Relaxed structures: Fm-3m Cs2TeBr6(100) on P4mm BaTiO3(100)

1 cell of Cs2TeBr6(100) on 4 of BaTiO3(100), with [01-1] along [010]; the film is strained by +5.0% and +3.4% in the plane and −4.1% along its normal. The learned potential PET-MAD placed the film on the substrate, for up to three pairs of terminations. DFT then relaxed up to 6 Å on each side of the interface, with the rest of the substrate held and the rest of the film rigid, and the same atoms of each slab alone.

The interface (20 Ba, 24 Br, 8 Cs, 60 O, 4 Te and 20 Ti atoms), relaxed in r2SCAN+rVV10:
136
Lattice="7.9523 0 0 0 8.0758 0 0 0 56" pbc="T T F"
O 0.096 1.929 7.116
O 4.073 1.929 7.116
O 2.035 3.887 7.138
O 6.011 3.887 7.138
O 0.096 5.967 7.116
O 4.073 5.967 7.116
O 2.035 7.925 7.138
O 6.011 7.925 7.138
Ti 1.912 2.096 7.248
Ti 5.888 2.096 7.248
Ti 1.912 6.134 7.248
Ti 5.888 6.134 7.248
Ba 3.957 0.009 9.049
Ba 7.934 0.009 9.049
Ba 3.957 4.047 9.049
Ba 7.934 4.047 9.049
O 2.011 1.966 9.128
O 5.987 1.966 9.128
O 2.011 6.004 9.128
O 5.987 6.004 9.128
O 0.048 1.962 11.116
O 4.024 1.962 11.116
Ti 1.919 2.101 11.134
Ti 5.895 2.101 11.134
O 2.007 3.935 11.118
O 5.984 3.935 11.118
O 0.048 6 11.116
O 4.024 6 11.116
Ti 1.919 6.139 11.134
Ti 5.895 6.139 11.134
O 2.007 7.973 11.118
O 5.984 7.973 11.118
Ba 0 0.013 13.102
Ba 3.976 0.013 13.102
O 1.988 1.974 13.102
O 5.964 1.974 13.102
Ba 0 4.051 13.102
Ba 3.976 4.051 13.102
O 1.988 6.012 13.102
O 5.964 6.012 13.102
O 0 1.974 15.09
O 3.976 1.974 15.09
Ti 1.988 2.087 15.09
Ti 5.964 2.087 15.09
O 1.988 3.953 15.09
O 5.964 3.953 15.09
O 0 6.012 15.09
O 3.976 6.012 15.09
Ti 1.988 6.125 15.09
Ti 5.964 6.125 15.09
O 1.988 7.991 15.09
O 5.964 7.991 15.09
Ba 0 0.013 17.078
Ba 3.976 0.013 17.078
O 1.988 1.974 17.078
O 5.964 1.974 17.078
Ba 0 4.051 17.078
Ba 3.976 4.051 17.078
O 1.988 6.012 17.078
O 5.964 6.012 17.078
O 0 1.974 19.066
O 3.976 1.974 19.066
Ti 1.988 2.087 19.066
Ti 5.964 2.087 19.066
O 1.988 3.953 19.066
O 5.964 3.953 19.066
O 0 6.012 19.066
O 3.976 6.012 19.066
Ti 1.988 6.125 19.066
Ti 5.964 6.125 19.066
O 1.988 7.991 19.066
O 5.964 7.991 19.066
Ba 3.979 0.013 21.03
Ba 7.936 0.012 21.031
O 1.986 1.972 21.036
O 5.964 1.975 21.042
Ba 3.979 4.045 21.029
Ba 7.937 4.046 21.031
O 1.987 6.01 21.039
O 5.97 6.015 21.055
O 1.981 3.971 23.05
O 3.98 1.985 23.063
O 7.949 1.984 23.063
Ti 1.96 2.068 23.066
Ti 5.951 2.074 23.106
O 5.964 3.976 23.098
O 0 6.022 23.088
O 3.997 6.022 23.057
Ti 1.952 6.107 23.052
Ti 5.929 6.109 23.107
O 1.981 8.015 23.053
O 5.962 8.002 23.096
Ba 3.923 0.034 24.931
Ba 3.926 4.027 24.93
O 2.03 6 24.92
Ba 0.007 0.024 24.971
O 1.983 1.976 24.956
O 5.966 1.965 24.989
Ba 0.012 4.047 24.972
O 5.942 6.013 25.056
Br 1.592 6.079 27.656
Cs 5.467 6.079 28.14
Br 7.493 4.13 30.292
Br 7.491 8.043 30.286
Br 3.387 4.165 30.446
Te 1.454 6.089 30.389
Br 3.386 8.012 30.437
Br 5.404 2.047 32.898
Cs 1.388 2.049 32.951
Br 1.34 6.094 33.124
Cs 5.404 6.09 33.055
Br 3.467 0.101 35.612
Br 7.322 0.127 35.611
Te 5.381 2.05 35.611
Br 3.445 3.976 35.61
Br 7.294 3.999 35.608
Br 1.404 6.088 38.124
Cs 1.406 2.052 38.225
Cs 5.381 6.087 38.211
Br 5.381 2.051 38.313
Br 7.443 4.138 40.828
Br 3.345 4.165 40.827
Te 1.405 6.087 40.827
Br 3.317 8.037 40.824
Br 7.421 8.014 40.826
Cs 1.41 2.042 43.383
Br 5.387 2.049 43.403
Br 1.405 6.09 43.533
Cs 5.392 6.087 43.504
Br 7.327 0.135 46.049
Br 3.447 3.962 46.049
Br 7.325 3.963 46.048
Br 3.454 0.132 46.051
Te 5.39 2.052 46.102
Cs 1.413 2.044 48.348
Br 5.391 2.052 48.843

The strained slab of Fm-3m Cs2TeBr6(100) alone (24 Br, 8 Cs and 4 Te atoms), relaxed in r2SCAN+rVV10:
36
Lattice="7.9523 0 0 0 8.0758 0 0 0 34.56" pbc="T T F"
Br 1.372 6.078 6.657
Cs 5.348 6.069 7.15
Te 1.369 6.085 9.396
Br 3.306 7.995 9.442
Br 7.383 7.998 9.441
Br 3.306 4.168 9.454
Br 7.385 4.164 9.455
Cs 1.37 2.041 11.987
Br 5.336 2.045 11.96
Br 1.37 6.091 12.092
Cs 5.348 6.08 12.114
Br 3.423 0.098 14.672
Br 7.278 0.124 14.671
Te 5.337 2.047 14.671
Br 3.401 3.973 14.671
Br 7.25 3.997 14.668
Br 1.361 6.085 17.185
Cs 1.362 2.05 17.286
Cs 5.337 6.085 17.271
Br 5.337 2.049 17.373
Br 7.399 4.136 19.888
Br 3.301 4.162 19.887
Te 1.361 6.085 19.887
Br 3.274 8.034 19.884
Br 7.377 8.011 19.887
Cs 1.367 2.04 22.444
Br 5.343 2.046 22.464
Br 1.362 6.088 22.594
Cs 5.348 6.084 22.565
Br 3.41 0.13 25.111
Br 7.283 0.132 25.11
Br 3.404 3.96 25.11
Br 7.282 3.961 25.109
Te 5.346 2.049 25.163
Cs 1.37 2.041 27.408
Br 5.347 2.049 27.903

The interface (20 Ba, 24 Br, 8 Cs, 60 O, 4 Te and 20 Ti atoms), relaxed in r2SCAN+rVV10:
136
Lattice="7.9523 0 0 0 8.0758 0 0 0 56" pbc="T T F"
Ba 0.01 0.02 7.346
Ba 3.986 0.02 7.346
O 1.981 1.968 7.301
O 5.957 1.968 7.301
Ba 0.01 4.058 7.346
Ba 3.986 4.058 7.346
O 1.981 6.006 7.301
O 5.957 6.006 7.301
O 3.968 1.98 9.211
O 7.944 1.98 9.211
Ti 2.004 2.074 9.194
Ti 5.98 2.074 9.194
O 1.986 3.969 9.204
O 5.962 3.969 9.204
O 3.968 6.018 9.211
O 7.944 6.018 9.211
Ti 2.004 6.112 9.194
Ti 5.98 6.112 9.194
O 1.986 8.007 9.204
O 5.962 8.007 9.204
O 1.986 1.972 11.241
O 5.962 1.972 11.241
O 1.986 6.01 11.241
O 5.962 6.01 11.241
Ba 0.004 0.014 11.251
Ba 3.98 0.014 11.251
Ba 0.004 4.052 11.251
Ba 3.98 4.052 11.251
O 0 1.974 13.211
O 3.976 1.974 13.211
Ti 1.988 2.087 13.211
Ti 5.964 2.087 13.211
O 1.988 3.953 13.211
O 5.964 3.953 13.211
O 0 6.012 13.211
O 3.976 6.012 13.211
Ti 1.988 6.125 13.211
Ti 5.964 6.125 13.211
O 1.988 7.991 13.211
O 5.964 7.991 13.211
Ba 0 0.013 15.199
Ba 3.976 0.013 15.199
O 1.988 1.974 15.199
O 5.964 1.974 15.199
Ba 0 4.051 15.199
Ba 3.976 4.051 15.199
O 1.988 6.012 15.199
O 5.964 6.012 15.199
O 0 1.974 17.188
O 3.976 1.974 17.188
Ti 1.988 2.087 17.188
Ti 5.964 2.087 17.188
O 1.988 3.953 17.188
O 5.964 3.953 17.188
O 0 6.012 17.188
O 3.976 6.012 17.188
Ti 1.988 6.125 17.188
Ti 5.964 6.125 17.188
O 1.988 7.991 17.188
O 5.964 7.991 17.188
Ba 0 0.013 19.176
Ba 3.976 0.013 19.176
O 1.988 1.974 19.176
O 5.964 1.974 19.176
Ba 0 4.051 19.176
Ba 3.976 4.051 19.176
O 1.988 6.012 19.176
O 5.964 6.012 19.176
Ti 1.931 2.102 21.142
Ti 5.899 2.1 21.144
Ti 1.932 6.137 21.142
Ti 5.898 6.136 21.144
O 0.044 1.97 21.162
O 4.016 1.969 21.154
O 2.005 3.941 21.158
O 5.979 3.941 21.159
O 0.045 6.006 21.167
O 4.017 6.006 21.153
O 2.006 7.976 21.157
O 5.977 7.977 21.154
O 5.968 1.958 23.146
Ba 3.963 0.006 23.239
Ba 7.936 0.004 23.206
O 2.031 1.965 23.151
Ba 3.963 4.044 23.24
Ba 7.937 4.043 23.223
O 2.039 6.004 23.157
O 5.964 6.007 23.153
Ti 1.9 2.079 25.024
Ti 5.906 2.086 25.025
Ti 1.903 6.144 25.027
Ti 5.911 6.146 25.032
O 0.082 1.925 25.087
O 2.05 3.877 25.139
O 5.994 3.883 25.104
O 0.083 5.988 25.075
O 2.03 7.935 25.122
O 6.014 7.933 25.112
O 4.079 1.93 25.202
O 4.079 5.954 25.217
Br 7.88 4.09 27.696
Cs 3.96 4.043 28.006
Br 1.907 2.14 30.356
Br 5.982 2.143 30.392
Te 7.92 4.07 30.4
Br 1.918 5.987 30.367
Br 5.979 5.991 30.392
Br 3.948 0.029 32.856
Cs 7.936 0.025 32.903
Cs 3.947 4.07 33.002
Br 7.938 4.068 33.099
Te 3.953 0.03 35.563
Br 2.017 1.956 35.563
Br 5.866 1.979 35.56
Br 2.039 6.157 35.564
Br 5.894 6.183 35.563
Br 7.929 4.068 38.077
Cs 7.93 0.033 38.178
Cs 3.953 4.068 38.163
Br 3.953 0.032 38.265
Br 1.918 2.145 40.779
Br 6.015 2.119 40.78
Te 7.929 4.068 40.779
Br 1.89 6.017 40.776
Br 5.993 5.994 40.779
Cs 7.935 0.023 43.336
Br 3.96 0.029 43.356
Cs 3.964 4.067 43.457
Br 7.93 4.071 43.486
Br 2.02 1.942 46.002
Br 5.898 1.944 46.001
Br 2.027 6.188 46.003
Br 5.899 6.191 46.001
Te 3.962 0.032 46.055
Cs 7.938 0.024 48.3
Br 3.963 0.032 48.795
